Relaxed surfaces of In3As3MgTe (C2/m)

Miller indices refer to the conventional cell with roughly a = 7.5 Å, b = 4.3 Å, c = 57.7 Å, beta = 94.7°. A slab's termination, or an adsorbate's site, needn't be the most stable one. Unless it was free, the lattice is the bulk crystal's, which may come from another functional.

A (001) slab with Mg8Te8 beyond the crystal's formula (24 As, 24 In, 16 Mg and 16 Te atoms, net moment 1.6 μB), relaxed in r2SCAN+rVV10:
80
Lattice="4.3372 0 0 0 7.5172 0 0 0 84.699" pbc="T T F"
Te 1.04 6.275 6.531
Mg 0.933 3.816 7.539
Mg 3.211 7.014 8.037
Te 3.1 2.341 8.323
Te 3.369 6.071 10.714
Mg 3.152 3.312 10.957
Mg 1.21 6.985 12.181
Te 0.957 2.254 12.298
Te 1.808 6.237 14.805
Te 4.059 2.485 15.184
Mg 3.995 5.09 16.036
Mg 1.867 1.108 16.162
Te 4.059 5.027 18.782
Te 1.95 1.243 18.894
Mg 1.893 3.784 19.939
Mg 4.114 7.494 20.004
As 1.913 3.767 22.536
As 4.091 7.512 22.586
In 4.082 2.514 23.41
In 1.921 6.257 23.441
As 4.085 2.513 26.07
As 1.919 6.265 26.094
In 1.916 1.259 26.92
In 4.088 5.01 26.935
As 1.917 1.259 29.574
As 4.087 5.014 29.585
In 4.086 0.005 30.423
In 1.918 3.76 30.43
As 4.086 0.005 33.072
As 1.918 3.762 33.078
In 4.086 2.508 33.926
In 1.917 6.268 33.922
As 4.086 2.509 36.571
As 1.917 6.268 36.569
In 1.918 1.255 37.42
In 4.086 5.015 37.419
As 1.918 1.254 40.061
As 4.086 5.013 40.06
In 4.086 0 40.932
In 1.918 3.759 40.933
In 4.087 0.001 43.767
In 1.918 3.759 43.766
As 4.087 2.505 44.639
As 1.918 6.264 44.638
In 4.087 2.503 47.28
In 1.918 6.263 47.279
As 1.918 1.25 48.13
As 4.087 5.009 48.128
In 1.919 1.249 50.776
In 4.087 5.009 50.773
As 1.919 3.756 51.621
As 4.087 7.513 51.627
In 1.919 3.757 54.269
In 4.087 7.512 54.276
As 4.088 2.503 55.114
As 1.918 6.259 55.125
In 4.089 2.507 57.764
In 1.917 6.258 57.778
As 1.92 1.252 58.605
As 4.085 5.004 58.629
In 1.922 1.26 61.258
In 4.083 5.003 61.289
As 4.091 0.004 62.113
As 1.913 3.749 62.162
Mg 4.114 0.024 64.695
Mg 1.893 3.733 64.76
Te 1.949 6.274 65.805
Te 4.058 2.49 65.917
Mg 1.867 6.408 68.537
Mg 3.994 2.427 68.664
Te 4.059 5.031 69.515
Te 1.807 1.28 69.894
Te 0.957 5.263 72.402
Mg 1.21 0.532 72.518
Mg 3.151 4.205 73.742
Te 3.368 1.446 73.985
Te 3.099 5.176 76.376
Mg 3.21 0.504 76.662
Mg 0.933 3.702 77.16
Te 1.039 1.242 78.168

A (001) slab with Mg2Te4 beyond the crystal's formula (12 As, 12 In, 6 Mg and 8 Te atoms), relaxed in r2SCAN+rVV10:
38
Lattice="4.3372 0 0 2.1686 3.7586 0 0 0 82.3985" pbc="T T F"
Te 4.337 2.582 7.779
Mg 4.337 0.073 9.217
Te 4.337 2.568 10.827
Te 4.337 2.537 13.817
Mg 2.169 1.283 14.932
Te 2.169 1.276 17.677
Mg 4.337 0.022 18.806
As 4.337 0.019 21.402
In 4.337 2.524 22.27
As 4.337 2.522 24.928
In 2.169 1.268 25.776
As 2.169 1.265 28.428
In 4.337 0.011 29.275
As 4.337 0.009 31.924
In 4.337 2.514 32.773
As 4.337 2.512 35.419
In 2.169 1.258 36.269
As 2.169 1.255 38.91
In 4.337 0.001 39.782
In 2.169 3.757 42.617
As 4.337 2.504 43.488
In 4.337 2.5 46.13
As 2.169 1.247 46.979
In 2.169 1.245 49.625
As 2.169 3.75 50.475
In 2.169 3.747 53.123
As 4.337 2.493 53.971
In 4.337 2.491 56.623
As 2.169 1.237 57.471
In 2.169 1.234 60.128
As 2.169 3.739 60.997
Mg 2.169 3.736 63.593
Te 4.337 2.482 64.721
Mg 4.337 2.476 67.466
Te 2.169 1.222 68.582
Te 2.169 1.19 71.572
Mg 2.169 3.686 73.182
Te 2.169 1.176 74.62

A (001) slab with Mg2Te6 beyond the crystal's formula (24 As, 24 In, 10 Mg and 14 Te atoms), relaxed in r2SCAN+rVV10:
72
Lattice="4.3394 0 0 0.0043 7.5135 0 0 0 82.3985" pbc="T T F"
Te 3.876 5.644 9.175
Te 4.14 0.862 9.559
Te 2.104 5.046 11.214
Mg 1.965 0.386 11.288
Te 0.075 5.046 13.732
Te 2.182 1.292 13.834
Mg 0.017 2.564 14.934
Mg 2.244 6.301 14.986
Te 4.336 2.512 17.665
Te 2.177 6.255 17.705
Mg 0.002 0.014 18.828
Mg 2.167 3.745 18.833
As 0.001 0.006 21.412
As 2.172 3.757 21.415
In 2.171 1.255 22.283
In 4.342 5.013 22.275
As 2.171 1.253 24.937
As 0.002 5.011 24.931
In 0.001 2.507 25.779
In 2.172 6.262 25.78
As 0.001 2.506 28.431
As 2.173 6.261 28.431
In 4.338 0.001 29.277
In 2.171 3.757 29.279
As 4.339 0 31.926
As 2.171 3.757 31.927
In 2.169 1.252 32.775
In 4.341 5.009 32.775
As 2.17 1.252 35.421
As 4.342 5.009 35.421
In 4.34 2.504 36.27
In 2.172 6.261 36.27
As 0.002 2.505 38.911
As 2.173 6.262 38.911
In 0 0.001 39.782
In 2.172 3.757 39.782
In 0 -0.001 42.616
In 2.172 3.756 42.616
As 2.17 1.252 43.488
As 0.003 5.008 43.488
In 2.171 1.252 46.129
In 0.004 5.009 46.129
As 0.002 2.504 46.978
As 2.174 6.261 46.978
In 0.002 2.504 49.624
In 2.174 6.262 49.623
As 0.001 0 50.473
As 2.172 3.757 50.472
In 0.001 -0.001 53.121
In 2.173 3.756 53.12
As 2.171 1.252 53.967
As 0.003 5.008 53.967
In 2.171 1.252 56.619
In 0.003 5.006 56.619
As 0.002 2.502 57.467
As 2.173 6.26 57.462
In 0.002 2.501 60.124
In 2.172 6.259 60.116
As 2.172 3.756 60.984
As 4.342 7.508 60.986
Mg 2.176 3.769 63.565
Mg 4.341 7.5 63.571
Te 2.167 1.259 64.694
Te 0.008 5.001 64.734
Mg 2.099 1.213 67.413
Mg 4.326 4.95 67.464
Te 2.162 6.222 68.564
Te 4.269 2.467 68.666
Mg 2.379 7.127 71.11
Te 2.24 2.467 71.184
Te 0.204 6.652 72.84
Te 0.468 1.869 73.223

A (001) slab (12 As, 12 In, 4 Mg and 4 Te atoms), relaxed in r2SCAN+rVV10:
32
Lattice="4.3372 0 0 2.1686 3.7586 0 0 0 68.9821" pbc="T T F"
Te 4.337 2.512 6.91
Mg 2.169 1.258 8.174
Te 2.169 1.257 10.968
Mg 4.337 0.003 12.079
As 4.337 0.006 14.693
In 4.337 2.512 15.558
As 4.337 2.507 18.22
In 2.169 1.254 19.065
As 2.169 1.255 21.719
In 4.337 0.001 22.566
As 4.337 0.002 25.215
In 4.337 2.508 26.064
As 4.337 2.508 28.71
In 2.169 1.255 29.56
As 2.169 1.254 32.201
In 4.337 0.001 33.074
In 2.169 3.758 35.908
As 4.337 2.505 36.781
In 4.337 2.504 39.422
As 2.169 1.251 40.272
In 2.169 1.251 42.918
As 2.169 3.756 43.768
In 2.169 3.757 46.416
As 4.337 2.504 47.263
In 4.337 2.505 49.917
As 2.169 1.251 50.762
In 2.169 1.247 53.424
As 2.169 3.752 54.289
Mg 2.169 3.756 56.903
Te 4.337 2.501 58.014
Mg 4.337 2.5 60.808
Te 2.169 1.247 62.072

A (001) slab with As6In6 beyond the crystal's formula (48 As, 48 In, 14 Mg and 14 Te atoms, net moment 0.4 μB), relaxed in r2SCAN+rVV10:
124
Lattice="4.3394 0 0 0.0043 7.5135 0 0 0 126.5198" pbc="T T F"
Te 0.493 2.734 8.192
Mg 2.662 4.128 9.049
Te 2.099 6.302 10.671
Te 4.143 2.555 11.239
Mg 4.252 7.373 12.031
Mg 1.949 4.022 12.297
As 0.015 7.449 14.614
As 2.196 3.726 14.802
In 2.18 1.172 15.519
In 0.022 4.999 15.631
As 2.178 1.202 18.174
As 0.012 4.981 18.264
In 0.008 2.451 19.039
In 2.181 6.237 19.093
As 0.009 2.46 21.689
As 2.182 6.228 21.731
In 2.179 3.711 22.548
In 0.012 7.481 22.574
As 2.179 3.715 25.193
As 0.011 7.477 25.213
In 0.009 4.966 26.05
In 2.177 1.216 26.063
As 2.176 1.214 28.702
As 0.008 4.969 28.692
In 2.178 6.22 29.547
In 0.006 2.467 29.553
As 0.004 2.468 32.19
As 2.176 6.224 32.185
In 2.174 3.721 33.063
In 0.007 7.476 33.061
In 2.172 3.721 35.896
In 0.004 7.478 35.893
As 2.17 1.216 36.767
As 4.342 4.974 36.767
In 2.167 1.22 39.407
In 4.339 4.976 39.408
As 4.337 2.472 40.257
As 2.17 6.229 40.257
In 4.335 2.473 42.902
In 2.168 6.23 42.902
As 2.166 3.725 43.752
As 4.338 7.482 43.752
In 2.164 3.726 46.399
In 4.336 7.483 46.399
As 2.162 1.222 47.246
As 4.334 4.978 47.247
In 2.16 1.221 49.897
In 4.331 4.978 49.898
As 4.329 2.474 50.742
As 2.162 6.231 50.743
In 4.326 2.472 53.398
In 2.158 6.229 53.398
As 2.156 3.724 54.259
As 4.328 7.481 54.26
Mg 2.158 3.727 56.842
Mg 4.33 7.484 56.842
Te 2.159 1.224 57.988
Te 4.33 4.981 57.988
Mg 1.806 1.032 60.698
Mg 3.977 4.789 60.697
Te 3.991 2.293 61.805
Te 1.823 6.05 61.804
Te 0.564 2.839 64.716
Te 2.736 6.595 64.715
Mg 0.578 0.343 65.822
Mg 2.75 4.1 65.822
Te 0.225 0.151 68.531
Te 2.397 3.908 68.532
Mg 2.397 1.404 69.678
Mg 0.229 5.161 69.678
As 2.399 1.407 72.26
As 0.231 5.164 72.26
In 0.229 2.66 73.122
In 2.401 6.417 73.122
As 0.226 2.658 75.777
As 2.398 6.415 75.777
In 0.224 0.154 76.622
In 2.396 3.91 76.622
As 0.222 0.154 79.273
As 2.393 3.91 79.273
In 2.391 1.406 80.121
In 0.224 5.163 80.121
As 2.39 1.407 82.768
As 0.222 5.163 82.768
In 0.22 2.659 83.618
In 2.392 6.415 83.618
As 0.218 2.66 86.263
As 2.39 6.417 86.263
In 0.216 0.155 87.113
In 2.388 3.913 87.112
As 0.214 0.159 89.753
As 2.385 3.915 89.753
In 2.383 1.411 90.627
In 0.216 5.168 90.624
In 2.381 1.413 93.458
In 0.213 5.168 93.457
As 0.211 2.665 94.335
As 2.383 6.421 94.33
In 0.21 2.668 96.973
In 2.381 6.422 96.967
As 0.207 0.161 97.817
As 2.379 3.92 97.828
In 0.206 0.159 100.457
In 2.378 3.922 100.47
As 2.376 1.412 101.307
As 0.209 5.174 101.327
In 2.376 1.408 103.946
In 0.209 5.178 103.972
As 0.206 2.661 104.789
As 2.379 6.429 104.831
In 0.207 2.651 107.427
In 2.379 6.438 107.481
As 0.206 0.173 108.345
As 2.376 3.908 108.256
In 2.365 3.89 110.888
In 0.204 0.203 111.001
As 0.192 5.162 111.718
As 2.373 1.44 111.906
Mg 0.438 4.867 114.223
Mg 2.475 1.516 114.489
Te 2.584 6.334 115.281
Te 0.288 2.587 115.849
Mg 4.065 4.761 117.47
Te 1.895 6.155 118.328

A (001) slab with As6In6 beyond the crystal's formula (24 As, 24 In, 6 Mg and 6 Te atoms, net moment 0.7 μB), relaxed in r2SCAN+rVV10:
60
Lattice="4.3372 0 0 2.1686 3.7586 0 0 0 118.8945" pbc="T T F"
Te 2.169 1.216 7.023
Mg 2.169 3.721 8.243
As 2.169 3.72 10.875
In 4.337 2.466 11.718
As 4.337 2.465 14.387
In 2.169 1.212 15.228
As 2.169 1.211 17.882
In 2.169 3.716 18.73
As 2.169 3.715 21.376
In 4.337 2.461 22.228
As 4.337 2.461 24.871
In 2.169 1.207 25.723
As 2.169 1.206 28.362
In 2.169 3.711 29.236
In 2.169 3.709 32.07
As 4.337 2.455 32.943
In 4.337 2.454 35.584
As 2.169 1.2 36.434
In 2.169 1.2 39.079
As 2.169 3.705 39.929
In 2.169 3.705 42.577
As 4.337 2.451 43.425
In 4.337 2.451 46.076
As 2.169 1.197 46.922
In 2.169 1.196 49.578
As 2.169 3.701 50.441
Mg 2.169 3.715 53.024
Te 4.337 2.464 54.171
Mg 4.337 2.08 56.884
Te 2.169 0.845 57.991
Te 2.169 1.907 60.904
Mg 4.337 0.672 62.011
Te 4.337 0.288 64.723
Mg 4.337 2.796 65.871
As 4.337 2.81 68.454
In 2.169 1.556 69.317
As 2.169 1.555 71.972
In 4.337 0.301 72.819
As 4.337 0.301 75.47
In 4.337 2.806 76.318
As 4.337 2.805 78.965
In 2.169 1.552 79.816
As 2.169 1.551 82.461
In 4.337 0.298 83.311
As 4.337 0.297 85.952
In 4.337 2.802 86.824
In 4.337 2.8 89.658
As 2.169 1.546 90.532
In 2.169 1.545 93.171
As 4.337 0.291 94.023
In 4.337 0.29 96.667
As 4.337 2.795 97.518
In 4.337 2.794 100.165
As 2.169 1.541 101.013
In 2.169 1.54 103.666
As 4.337 0.286 104.508
In 4.337 0.285 107.177
As 4.337 2.79 108.019
Mg 4.337 2.789 110.651
Te 2.169 1.536 111.872
